Relaxed point defects in SiGaTe (R-3m)

Each is one defect in a periodic cell, named by the atoms that it adds and removes. Nearby atoms may have rearranged, and its site needn't be the most stable one. Unless it was free, the lattice is the bulk crystal's, which may come from another functional.

Ga in place of one Te atom (Ga17Si16Te15, charge +2, atomic moments summing to 0.6 μB), relaxed in r2SCAN+rVV10:
48
Lattice="1.9911 -10.346 0 -9.9554 -3.4487 0 0 -4.5982 -11.6235" pbc="T T T"
Si 0.009 -13.822 -11.408
Si -5.996 -17.307 -11.326
Si -7.957 -13.809 -11.278
Si -3.995 -13.835 -11.268
Si -5.97 -10.365 -11.308
Si -1.998 -10.349 -11.251
Si -4.001 -6.917 -11.316
Si 0.021 -6.858 -11.328
Ga -0.313 -13.674 -9.048
Ga -4.037 -13.893 -8.857
Ga -7.975 -13.837 -8.88
Ga -5.969 -10.399 -8.896
Ga -8.243 -7.333 -8.918
Ga -4.011 -6.944 -8.914
Ga 0.177 -6.506 -8.916
Ga -2.002 -10.321 -8.839
Te -1.875 -7.882 -7.661
Te -6.084 -15.211 -7.646
Te -3.999 -11.551 -7.573
Te 0.017 -11.565 -7.563
Te -7.999 -11.476 -7.613
Te -6.027 -8.109 -7.605
Te -3.959 -4.671 -7.556
Ga 0.097 -4.667 -6.168
Te -7.969 -13.758 -4.126
Te -3.95 -13.784 -4.123
Te -5.948 -10.344 -4.116
Te -2.004 -10.321 -4.066
Te -3.992 -6.896 -4.106
Te -7.968 -6.926 -4.03
Te -0.001 -6.855 -3.977
Te -1.961 -3.454 -4.044
Ga -7.952 -4.544 -2.864
Ga -7.892 -11.485 -2.792
Ga -3.986 -11.512 -2.779
Ga 0.017 -11.446 -2.815
Ga -5.924 -8.094 -2.77
Ga -2.047 -8.042 -2.763
Ga -3.996 -4.624 -2.785
Ga 0.005 -4.558 -2.656
Si -7.945 -4.627 -0.466
Si -7.946 -11.5 -0.393
Si -4.009 -11.524 -0.367
Si -5.97 -8.066 -0.365
Si -2.023 -8.045 -0.354
Si -3.979 -4.613 -0.377
Si -2.002 -1.188 -0.409
Si 0.001 -4.589 -0.263

Ga in place of one Te atom (Ga17Si16Te15, charge -2, atomic moments summing to 0.6 μB), loosely relaxed in r2SCAN+rVV10:
48
Lattice="1.9911 -10.346 0 -9.9554 -3.4487 0 0 -4.5982 -11.6235" pbc="T T T"
Si -6.007 -17.26 -11.256
Si -7.974 -13.806 -11.274
Si -3.992 -13.795 -11.281
Si -5.989 -10.34 -11.286
Si -1.993 -10.342 -11.277
Si -3.978 -6.892 -11.274
Si 0.013 -6.879 -11.263
Si 0.012 -13.797 -11.169
Ga -4.009 -13.888 -8.882
Ga -7.98 -13.836 -8.873
Ga -5.973 -10.368 -8.882
Ga -1.951 -10.329 -8.878
Ga -8.385 -7.302 -8.856
Ga -3.992 -6.906 -8.875
Ga 0.145 -6.502 -8.853
Ga 0.398 -14.018 -8.747
Te -6.028 -15.114 -7.668
Te -1.911 -7.966 -7.666
Te -7.95 -11.527 -7.627
Te -3.971 -11.531 -7.633
Te -0.01 -11.538 -7.619
Te -5.996 -8.071 -7.645
Te -3.953 -4.595 -7.648
Ga -0.039 -4.704 -6.973
Te -7.969 -13.768 -4.088
Te -3.966 -13.76 -4.103
Te -5.977 -10.326 -4.053
Te -2.001 -10.316 -4.054
Te -7.961 -6.876 -4.108
Te -3.98 -6.882 -4.052
Te -0.013 -6.859 -4.111
Te -2.003 -3.405 -4.061
Ga -7.986 -11.471 -2.764
Ga -5.982 -8.019 -2.764
Ga -7.944 -4.576 -2.805
Ga -3.983 -4.577 -2.765
Ga 0.01 -4.567 -2.773
Ga -3.985 -11.484 -2.745
Ga 0.009 -11.453 -2.746
Ga -1.958 -8.019 -2.738
Si -7.987 -11.507 -0.375
Si -5.989 -8.043 -0.372
Si -7.975 -4.589 -0.423
Si -3.99 -4.593 -0.372
Si -0.001 -4.581 -0.366
Si -1.985 -1.123 -0.356
Si -4.005 -11.506 -0.349
Si -1.964 -8.06 -0.33

Si in place of one Ga atom (Ga15Si17Te16, charge -1), loosely relaxed in r2SCAN+rVV10:
48
Lattice="1.9911 -10.346 0 -9.9554 -3.4487 0 0 -4.5982 -11.6235" pbc="T T T"
Si -5.955 -17.228 -11.267
Si -7.945 -13.771 -11.286
Si -3.962 -13.785 -11.265
Si 0.005 -13.78 -11.272
Si -5.967 -10.328 -11.265
Si -3.975 -6.894 -11.266
Si 0.023 -6.884 -11.312
Si -1.979 -10.345 -11.248
Ga -7.968 -13.79 -8.883
Ga -3.984 -13.795 -8.868
Ga 0 -13.805 -8.874
Ga -5.966 -10.35 -8.87
Ga -7.955 -6.897 -8.876
Ga -3.981 -6.913 -8.87
Ga 0 -6.928 -8.918
Ga -2.003 -10.39 -8.847
Te -5.972 -14.95 -7.572
Te -7.966 -11.496 -7.572
Te 0.019 -11.518 -7.553
Te -5.97 -8.053 -7.563
Te -1.975 -8.057 -7.578
Te -3.973 -4.61 -7.572
Te 0.017 -4.628 -7.607
Te -4.001 -11.519 -7.529
Te -1.981 -10.385 -4.064
Te -3.999 -6.91 -4.122
Te -1.88 -3.405 -4.095
Te -3.956 -13.804 -4.033
Te -7.951 -13.722 -4.026
Te -5.949 -10.298 -4.03
Te 0.022 -6.846 -4.046
Te -8.044 -6.912 -3.934
Ga -3.966 -11.513 -2.765
Ga 0.04 -11.474 -2.757
Ga -6.017 -7.967 -2.77
Ga -2 -8.025 -2.8
Ga -7.93 -4.63 -2.782
Ga -3.865 -4.648 -2.766
Ga -7.93 -11.429 -2.735
Si -1.14 -5.223 -2.354
Si -3.971 -11.48 -0.365
Si -5.943 -8.027 -0.37
Si -1.984 -8.029 -0.384
Si -7.948 -4.568 -0.38
Si -3.97 -4.593 -0.353
Si 0.004 -4.585 -0.389
Si -1.984 -1.137 -0.361
Si -7.952 -11.476 -0.345

Si in place of one Te atom (Ga16Si17Te15, charge -2), relaxed in r2SCAN+rVV10:
48
Lattice="1.9911 -10.346 0 -9.9554 -3.4487 0 0 -4.5982 -11.6235" pbc="T T T"
Si -7.979 -13.816 -11.271
Si -3.988 -13.806 -11.282
Si -5.991 -10.353 -11.268
Si -1.995 -10.365 -11.279
Si -3.984 -6.906 -11.264
Si -5.995 -17.253 -11.211
Si 0.002 -13.816 -11.199
Si -0.012 -6.918 -11.218
Ga -3.993 -13.861 -8.885
Ga -7.981 -13.81 -8.868
Ga -6.001 -10.368 -8.867
Ga -1.972 -10.374 -8.881
Ga -4.008 -6.939 -8.863
Ga 0.276 -14.002 -8.79
Ga -8.276 -7.085 -8.796
Ga -0.03 -6.617 -8.804
Te -5.988 -15 -7.63
Te 0.002 -11.563 -7.628
Te -7.997 -11.509 -7.627
Te -3.981 -11.537 -7.625
Te -6.014 -8.068 -7.627
Te -1.985 -8.075 -7.625
Te -3.965 -4.624 -7.629
Si -0.001 -4.656 -7.464
Te -7.975 -13.787 -4.06
Te -3.987 -13.784 -4.059
Te -1.998 -10.34 -4.059
Te -7.975 -6.874 -4.084
Te -3.988 -6.89 -4.055
Te -0.007 -6.889 -4.113
Te -1.996 -3.437 -4.083
Te -5.981 -10.333 -4.05
Ga -7.985 -11.484 -2.755
Ga -5.989 -8.025 -2.762
Ga -1.965 -8.035 -2.757
Ga -3.972 -4.585 -2.76
Ga 0.002 -4.6 -2.779
Ga -3.985 -11.49 -2.742
Ga -0.001 -11.496 -2.749
Ga -7.966 -4.59 -2.746
Si -7.98 -11.519 -0.362
Si -5.99 -8.055 -0.368
Si -1.976 -8.071 -0.355
Si -7.994 -4.599 -0.354
Si -3.993 -4.608 -0.365
Si -0.008 -4.6 -0.375
Si -1.989 -1.155 -0.357
Si -4.004 -11.515 -0.349

Si in place of one Te atom (Ga16Si17Te15, charge -1, atomic moments summing to 0.4 μB), relaxed in r2SCAN+rVV10:
48
Lattice="1.9911 -10.346 0 -9.9554 -3.4487 0 0 -4.5982 -11.6235" pbc="T T T"
Si -7.975 -13.815 -11.267
Si -3.991 -13.804 -11.276
Si -5.986 -10.355 -11.265
Si -2.001 -10.361 -11.273
Si -3.986 -6.906 -11.263
Si -5.975 -17.252 -11.227
Si -0.017 -13.806 -11.242
Si -0.011 -6.915 -11.22
Ga -7.975 -13.833 -8.867
Ga -3.996 -13.838 -8.881
Ga -5.998 -10.374 -8.866
Ga -1.992 -10.382 -8.878
Ga -3.997 -6.939 -8.864
Ga 0.106 -13.898 -8.827
Ga -8.093 -6.995 -8.813
Ga -0.019 -6.806 -8.794
Si -0.007 -4.634 -7.889
Te -5.973 -14.987 -7.596
Te -7.974 -11.543 -7.592
Te -3.987 -11.534 -7.602
Te -0.007 -11.537 -7.598
Te -5.985 -8.081 -7.592
Te -1.997 -8.096 -7.592
Te -3.99 -4.631 -7.609
Te -7.985 -6.881 -4.057
Te -3.998 -6.881 -4.057
Te -0.005 -6.884 -4.056
Te -1.986 -3.448 -4.066
Te -7.975 -13.782 -4.047
Te -3.999 -13.787 -4.042
Te -5.976 -10.336 -4.045
Te -1.995 -10.344 -4.049
Ga -5.983 -8.033 -2.756
Ga -1.997 -8.039 -2.759
Ga -3.979 -4.584 -2.754
Ga -7.964 -11.486 -2.741
Ga -3.98 -11.491 -2.741
Ga 0.004 -11.499 -2.744
Ga -7.977 -4.588 -2.731
Ga 0 -4.594 -2.742
Si -3.995 -11.507 -0.352
Si -5.988 -8.054 -0.36
Si -1.999 -8.058 -0.368
Si -3.992 -4.605 -0.358
Si -7.974 -11.517 -0.349
Si -7.987 -4.603 -0.335
Si -0.01 -4.602 -0.347
Si -1.992 -1.157 -0.347

Te in place of one Ga atom (Ga15Si16Te17, charge +1), relaxed in r2SCAN+rVV10:
48
Lattice="1.9911 -10.346 0 -9.9554 -3.4487 0 0 -4.5982 -11.6235" pbc="T T T"
Si -6.014 -17.204 -11.274
Si -7.981 -13.786 -11.266
Si -4.016 -13.773 -11.284
Si -0.021 -13.771 -11.262
Si -4.017 -6.874 -11.279
Si -2.049 -10.362 -11.238
Si -5.993 -10.337 -11.248
Si -0.017 -6.813 -11.203
Ga -7.992 -13.799 -8.859
Ga -4.001 -13.794 -8.885
Ga -0.009 -13.807 -8.867
Ga -5.987 -10.362 -8.857
Ga -8.003 -6.892 -8.877
Ga -4.017 -6.899 -8.887
Ga -2.016 -10.385 -8.839
Ga -0.011 -6.882 -8.813
Te -5.985 -14.939 -7.594
Te -7.971 -11.508 -7.562
Te -4.006 -11.516 -7.555
Te -0.005 -11.518 -7.561
Te -5.997 -8.051 -7.596
Te -2.028 -8.065 -7.606
Te -3.995 -4.606 -7.59
Te -0.013 -4.584 -7.539
Te -0.098 -7.32 -4.364
Te -7.692 -6.608 -4.241
Te -7.891 -13.828 -4.059
Te -3.9 -13.762 -4.072
Te -1.978 -10.451 -4.067
Te -6.005 -10.305 -4.079
Te -3.919 -6.917 -4.067
Te -1.892 -3.492 -3.983
Ga -8.005 -11.497 -2.83
Ga -3.998 -11.487 -2.756
Ga -1.969 -8.135 -2.772
Ga -5.94 -8.002 -2.792
Ga 0.071 -11.461 -2.718
Ga -3.97 -4.651 -2.719
Te 0.289 -4.749 -2.704
Ga -7.881 -4.515 -2.712
Si -8.012 -11.471 -0.413
Si -4.022 -11.47 -0.366
Si -6.008 -8.017 -0.386
Si -2.012 -8.05 -0.378
Si -7.968 -4.562 -0.327
Si -4.011 -4.58 -0.332
Si -2.016 -1.122 -0.331
Si -0.067 -4.531 -0.125

Te in place of one Ga atom (Ga15Si16Te17, charge -1), loosely relaxed in r2SCAN+rVV10:
48
Lattice="1.9911 -10.346 0 -9.9554 -3.4487 0 0 -4.5982 -11.6235" pbc="T T T"
Si 0.093 -9.109 -11.606
Si -5.999 -17.19 -11.263
Si -3.948 -13.752 -11.317
Si 0.003 -13.775 -11.291
Si -5.923 -10.313 -11.286
Si -1.964 -10.313 -11.263
Si -3.984 -6.87 -11.31
Si -0.005 -6.786 -11.158
Si -7.888 -13.805 -11.112
Ga -3.969 -13.798 -8.909
Ga 0.002 -13.783 -8.884
Ga -5.93 -10.355 -8.9
Ga -1.984 -10.37 -8.876
Ga -7.99 -6.877 -8.866
Ga -4.007 -6.887 -8.927
Ga -0.012 -6.855 -8.781
Ga -7.87 -13.851 -8.749
Te -7.915 -11.483 -7.586
Te -3.967 -11.52 -7.57
Te 0.004 -11.488 -7.551
Te -5.973 -8.055 -7.609
Te -2.048 -8.059 -7.609
Te -3.977 -4.607 -7.603
Te -5.873 -14.978 -7.476
Te -0.002 -4.545 -7.516
Te -0.087 -7.424 -4.599
Te -2.169 -3.315 -4.348
Te -6.025 -10.304 -4.052
Te -3.997 -6.855 -4.052
Te -4.06 -13.853 -3.995
Te -7.951 -13.798 -4
Te -2.104 -10.411 -4.018
Te -8.013 -6.864 -3.971
Ga -1.95 -8.053 -2.886
Ga -0.018 -11.568 -2.844
Ga -4.067 -11.538 -2.752
Ga -8.129 -11.355 -2.835
Ga -3.874 -4.514 -2.839
Ga -5.951 -8.021 -2.75
Ga -8.041 -4.573 -2.663
Te 0.319 -5.067 -2.436
Si -1.946 -7.995 -0.454
Si -4.005 -11.467 -0.37
Si -7.992 -11.444 -0.401
Si -3.935 -4.559 -0.426
Si -1.993 -1.127 -0.416
Si -5.971 -8.021 -0.348
Si -7.952 -4.561 -0.288

Te in place of one Ga atom (Ga15Si16Te17, charge -3), relaxed in r2SCAN+rVV10:
48
Lattice="1.9911 -10.346 0 -9.9554 -3.4487 0 0 -4.5982 -11.6235" pbc="T T T"
Si -0.034 -9.17 -11.587
Si -6.002 -17.23 -11.27
Si -0.004 -13.809 -11.263
Si -4.009 -13.742 -11.272
Si -6.002 -10.345 -11.312
Si -3.994 -6.889 -11.285
Si -7.946 -13.801 -11.188
Si -2.067 -10.351 -11.209
Si -0.017 -6.845 -11.14
Ga -0.003 -13.815 -8.858
Ga -3.991 -13.74 -8.876
Ga -5.982 -10.377 -8.925
Ga -8 -6.868 -8.862
Ga -3.965 -6.882 -8.899
Ga -7.914 -13.801 -8.827
Ga -2.052 -10.314 -8.829
Ga -0.017 -6.781 -8.764
Te -5.956 -8.07 -7.654
Te -7.961 -11.475 -7.55
Te -0.026 -11.48 -7.594
Te -4.01 -4.597 -7.561
Te -5.94 -14.913 -7.526
Te -4.016 -11.474 -7.503
Te -2.01 -8.015 -7.521
Te -0.001 -4.503 -7.437
Te -7.399 -6.546 -4.76
Te 0 -6.972 -4.208
Te -2.131 -3.417 -4.242
Te -7.994 -13.833 -4.034
Te -6.025 -10.324 -3.979
Te -4.061 -13.678 -3.914
Te -2.008 -10.261 -3.931
Te -3.983 -6.925 -3.925
Ga -0.014 -11.619 -2.822
Ga -8.075 -11.482 -2.803
Ga -6.304 -7.957 -2.816
Ga -8.053 -4.821 -2.83
Ga -3.965 -4.543 -2.836
Ga -3.986 -11.405 -2.687
Ga -1.887 -7.901 -2.747
Te -9.238 -7.532 -2.275
Si -7.998 -11.473 -0.382
Si -6.028 -8.034 -0.417
Si -8.006 -4.611 -0.403
Si -4.012 -4.586 -0.414
Si -1.998 -1.168 -0.396
Si -4.014 -11.449 -0.302
Si -1.987 -8.023 -0.347

Te in place of one Ga atom (Ga15Si16Te17, charge +2, atomic moments summing to 0.6 μB), relaxed in r2SCAN+rVV10:
48
Lattice="1.9911 -10.346 0 -9.9554 -3.4487 0 0 -4.5982 -11.6235" pbc="T T T"
Si -5.945 -17.257 -11.26
Si -3.958 -13.812 -11.257
Si 0.019 -13.82 -11.277
Si -2.006 -10.367 -11.255
Si -5.937 -10.346 -11.275
Si -3.978 -6.904 -11.263
Si 0.014 -6.876 -11.257
Si -7.864 -13.853 -11.205
Ga -3.972 -13.829 -8.862
Ga -0.004 -13.836 -8.881
Ga -5.952 -10.364 -8.875
Ga -7.943 -6.934 -8.867
Ga -3.988 -6.933 -8.869
Ga -7.918 -13.847 -8.807
Ga -1.993 -10.367 -8.844
Ga 0.005 -6.94 -8.845
Te -7.937 -11.525 -7.582
Te -3.973 -11.532 -7.576
Te 0.01 -11.532 -7.601
Te -5.961 -8.084 -7.561
Te -1.986 -8.073 -7.568
Te -3.971 -4.639 -7.584
Te 0.011 -4.63 -7.59
Te -5.931 -15.004 -7.541
Te -2.333 -3.205 -4.383
Te -8.001 -13.775 -4.087
Te -4.051 -13.762 -4.1
Te -5.965 -10.315 -4.098
Te -2.031 -10.275 -4.098
Te 0.018 -6.993 -4.102
Te -7.897 -6.845 -4.079
Te -3.996 -6.829 -4.091
Ga -3.986 -11.468 -2.764
Ga -0.056 -11.437 -2.784
Ga -4.025 -4.524 -2.801
Ga -7.868 -11.511 -2.737
Ga -5.891 -8.07 -2.73
Ga -2.064 -8.034 -2.74
Ga -7.994 -4.501 -2.734
Te -0.097 -4.544 -2.723
Si -3.97 -11.5 -0.369
Si -3.96 -4.576 -0.396
Si -1.999 -1.171 -0.383
Si -7.942 -11.526 -0.346
Si -1.972 -8.059 -0.35
Si -5.935 -8.044 -0.34
Si -7.939 -4.607 -0.349
Si 0.073 -4.637 -0.053

Te in place of one Ga atom (Ga15Si16Te17, charge -2, atomic moments summing to 0.5 μB), loosely relaxed in r2SCAN+rVV10:
48
Lattice="1.9911 -10.346 0 -9.9554 -3.4487 0 0 -4.5982 -11.6235" pbc="T T T"
Si -5.999 -17.273 -11.301
Si -4.026 -13.759 -11.27
Si -0.007 -13.825 -11.254
Si -6 -10.356 -11.308
Si -3.99 -6.897 -11.275
Si -7.94 -13.819 -11.159
Si -2.084 -10.362 -11.181
Si -0.021 -6.886 -11.168
Ga -4.005 -13.755 -8.875
Ga -0.01 -13.817 -8.852
Ga -5.987 -10.387 -8.915
Ga -7.994 -6.914 -8.89
Ga -3.975 -6.885 -8.888
Ga -7.931 -13.809 -8.801
Ga -2.055 -10.33 -8.804
Ga -0.017 -6.83 -8.788
Te -5.951 -14.953 -7.558
Te -0.029 -11.493 -7.569
Te -5.96 -8.083 -7.643
Te -4.015 -4.597 -7.562
Te -7.966 -11.487 -7.534
Te -4.027 -11.494 -7.501
Te -2.012 -8.022 -7.516
Te -0.002 -4.546 -7.475
Te -7.409 -6.503 -4.722
Te -2.191 -3.352 -4.321
Te -8.004 -13.783 -4.044
Te -4.003 -13.626 -3.959
Te -6.004 -10.294 -3.988
Te -1.978 -10.203 -3.951
Te 0.009 -6.811 -4.048
Te -3.973 -6.894 -3.94
Ga -7.98 -4.701 -2.882
Ga -0.011 -11.599 -2.825
Ga -8.013 -11.467 -2.766
Ga -6.273 -7.927 -2.817
Ga -3.944 -4.52 -2.831
Ga -3.957 -11.366 -2.698
Ga -1.934 -7.887 -2.694
Te 0.624 -4.202 -2.351
Si -7.991 -11.49 -0.356
Si -6.035 -8.042 -0.409
Si -8.007 -4.652 -0.433
Si -4.011 -4.589 -0.409
Si -1.995 -1.179 -0.399
Si -4.006 -11.466 -0.315
Si -1.998 -8.038 -0.31
Si -0.04 -4.632 0

Te in place of one Si atom (Ga16Si15Te17, charge -2), relaxed in r2SCAN+rVV10:
48
Lattice="1.9911 -10.346 0 -9.9554 -3.4487 0 0 -4.5982 -11.6235" pbc="T T T"
Si -5.998 -17.284 -11.337
Si -4.039 -13.795 -11.336
Si -0.048 -13.725 -11.281
Si -6.086 -10.388 -11.308
Te -0.152 -9.261 -11.309
Si -4.047 -6.877 -11.341
Si -7.688 -13.992 -11.172
Si -0.042 -6.556 -11.234
Si -2.453 -10.596 -11.109
Ga -4.043 -6.904 -8.957
Ga -4.066 -13.796 -8.916
Ga -0.026 -13.805 -8.885
Ga -6.025 -10.437 -8.909
Ga -8.04 -6.947 -8.92
Ga -0.049 -6.837 -8.877
Ga -7.945 -13.881 -8.81
Ga -2.157 -10.459 -8.771
Te -6 -8.112 -7.666
Te -8.041 -11.528 -7.597
Te -2.059 -8.065 -7.645
Te -4.027 -4.616 -7.634
Te -5.946 -15.032 -7.527
Te -0.058 -11.526 -7.545
Te -0.049 -4.562 -7.497
Te -4.136 -11.593 -7.433
Te -7.673 -6.698 -4.449
Te -7.9 -13.768 -4.074
Te -5.948 -10.288 -4.079
Te -3.874 -6.852 -4.094
Te 0.056 -6.875 -4.136
Te -3.844 -13.702 -4.032
Te -1.934 -10.29 -4.028
Te -1.717 -3.498 -3.777
Ga -5.977 -7.928 -2.871
Ga -7.852 -4.619 -2.869
Ga -7.952 -11.448 -2.815
Ga -3.946 -11.411 -2.751
Ga -1.882 -7.95 -2.778
Ga 0.075 -11.471 -2.746
Ga -3.855 -4.582 -2.736
Ga 0.675 -4.611 -2.526
Si -6.015 -8.048 -0.467
Si -8.001 -4.609 -0.451
Si -7.968 -11.532 -0.418
Si -4.073 -11.465 -0.362
Si -2.048 -8.068 -0.39
Si -4.147 -4.611 -0.357
Si -2.077 -1.035 -0.363

Te in place of one Si atom (Ga16Si15Te17, charge -4), relaxed in r2SCAN+rVV10:
48
Lattice="1.9911 -10.346 0 -9.9554 -3.4487 0 0 -4.5982 -11.6235" pbc="T T T"
Si -7.855 -13.943 -11.52
Te -0.823 -8.644 -11.417
Si -5.965 -17.494 -11.288
Si -3.902 -13.854 -11.286
Si -6.077 -10.5 -11.324
Si -3.995 -6.949 -11.284
Si 0.031 -13.773 -11.244
Si -2.434 -10.517 -11.128
Si 0.026 -5.644 -10.94
Ga -8.025 -13.897 -9.134
Ga -4.067 -13.881 -8.885
Ga -6.059 -10.463 -8.925
Ga -8.114 -7.104 -8.876
Ga -4.038 -6.976 -8.898
Ga -0.103 -6.917 -8.93
Ga 0.033 -13.919 -8.842
Ga -2.221 -10.481 -8.768
Te -6.068 -15.073 -7.656
Te -8.08 -11.62 -7.69
Te -0.064 -11.537 -7.674
Te -6.009 -8.172 -7.606
Te -2.064 -8.117 -7.557
Te -4.037 -4.677 -7.581
Te -4.178 -11.646 -7.438
Te -0.065 -4.638 -7.314
Te -7.635 -6.716 -4.483
Te -7.932 -13.785 -4.091
Te -3.869 -13.666 -4.06
Te -5.92 -10.335 -4
Te -1.896 -10.203 -3.966
Te -3.85 -6.863 -4.012
Te -1.845 -3.466 -3.938
Te 0.146 -6.564 -3.642
Ga -7.853 -4.655 -2.931
Ga -6.002 -7.936 -2.824
Ga -3.876 -4.531 -2.755
Ga -7.909 -11.537 -2.71
Ga 0.072 -11.544 -2.746
Ga -3.882 -11.415 -2.687
Ga -1.854 -7.893 -2.65
Ga -8.905 -7.977 -1.733
Si -7.964 -4.791 -0.524
Si -5.879 -8.171 -0.413
Si -4.205 -4.645 -0.367
Si -2.065 -1.082 -0.358
Si -7.848 -11.647 -0.325
Si -4 -11.539 -0.288
Si -1.964 -8.054 -0.272

Te in place of one Si atom (Ga16Si15Te17, charge +1, atomic moments summing to 0.3 μB), relaxed in r2SCAN+rVV10:
48
Lattice="1.9911 -10.346 0 -9.9554 -3.4487 0 0 -4.5982 -11.6235" pbc="T T T"
Si -5.938 -17.245 -11.221
Si -7.697 -13.949 -11.152
Si -3.964 -13.827 -11.222
Si -0.004 -13.761 -11.218
Si -2.265 -10.521 -11.161
Si -6.003 -10.362 -11.214
Si -3.999 -6.887 -11.233
Si 0.013 -6.58 -11.168
Ga -7.942 -13.834 -8.774
Ga -3.984 -13.818 -8.822
Ga -0.011 -13.818 -8.822
Ga -5.976 -10.373 -8.817
Ga -2.027 -10.39 -8.79
Ga -7.967 -6.924 -8.823
Ga -4.011 -6.907 -8.841
Ga -0.006 -6.885 -8.801
Te -2 -8.067 -7.57
Te -5.949 -14.986 -7.502
Te -7.976 -11.521 -7.538
Te -4.001 -11.539 -7.495
Te -0.003 -11.515 -7.536
Te -5.97 -8.081 -7.528
Te -3.978 -4.625 -7.526
Te 0 -4.595 -7.504
Te 0.011 -6.931 -4.059
Te -7.904 -6.847 -4.062
Te -7.961 -13.774 -4.033
Te -3.983 -13.757 -4.029
Te -5.963 -10.324 -4.05
Te -2.001 -10.32 -4.032
Te -3.977 -6.868 -4.038
Te -2.046 -3.388 -4.03
Ga 0.012 -4.574 -3.006
Ga -7.919 -11.477 -2.735
Ga -3.978 -11.468 -2.719
Ga 0.006 -11.434 -2.721
Ga -5.941 -8.049 -2.737
Ga -2 -8.031 -2.733
Ga -7.952 -4.557 -2.732
Ga -4.007 -4.593 -2.717
Si -7.931 -11.552 -0.341
Si -3.995 -11.486 -0.326
Si -2.01 -8.096 -0.341
Si -5.904 -8.042 -0.342
Si -7.928 -4.556 -0.339
Si -4.063 -4.585 -0.326
Te 0 -4.597 -0.3
Si -2.043 -1.083 -0.329

Te in place of one Si atom (Ga16Si15Te17, charge -1, atomic moments summing to 0.3 μB), relaxed in r2SCAN+rVV10:
48
Lattice="1.9911 -10.346 0 -9.9554 -3.4487 0 0 -4.5982 -11.6235" pbc="T T T"
Si -6.006 -17.264 -11.324
Si -4.045 -13.801 -11.324
Si -0.048 -13.74 -11.269
Si -6.066 -10.37 -11.289
Si -4.035 -6.882 -11.319
Si -7.738 -13.953 -11.182
Te -0.126 -9.216 -11.248
Si -0.038 -6.545 -11.188
Si -2.398 -10.562 -11.117
Ga -4.058 -13.797 -8.905
Ga -0.03 -13.806 -8.872
Ga -6.028 -10.414 -8.892
Ga -8.04 -6.944 -8.905
Ga -4.04 -6.908 -8.934
Ga -7.94 -13.877 -8.798
Ga -2.142 -10.439 -8.756
Ga -0.056 -6.835 -8.821
Te -6.004 -8.097 -7.651
Te -8.028 -11.524 -7.587
Te -2.067 -8.06 -7.613
Te -4.028 -4.617 -7.629
Te -5.942 -15.026 -7.528
Te -4.128 -11.582 -7.453
Te -0.054 -11.526 -7.548
Te -0.05 -4.55 -7.488
Te -7.709 -6.718 -4.421
Te 0.045 -6.909 -4.184
Te -7.905 -13.778 -4.084
Te -3.855 -13.711 -4.05
Te -5.949 -10.299 -4.073
Te -3.887 -6.858 -4.093
Te -1.935 -10.307 -4.036
Te -1.717 -3.517 -3.799
Ga -5.981 -7.942 -2.881
Ga -7.862 -4.613 -2.881
Ga -7.967 -11.457 -2.839
Ga 0.076 -11.492 -2.775
Ga -3.944 -11.427 -2.766
Ga -1.887 -7.964 -2.803
Ga -3.861 -4.578 -2.767
Ga 0.653 -4.675 -2.562
Si -6.01 -8.03 -0.474
Si -7.983 -4.587 -0.458
Si -7.987 -11.526 -0.438
Si -4.05 -11.479 -0.378
Si -2.054 -8.08 -0.408
Si -4.12 -4.598 -0.385
Si -2.072 -1.055 -0.39
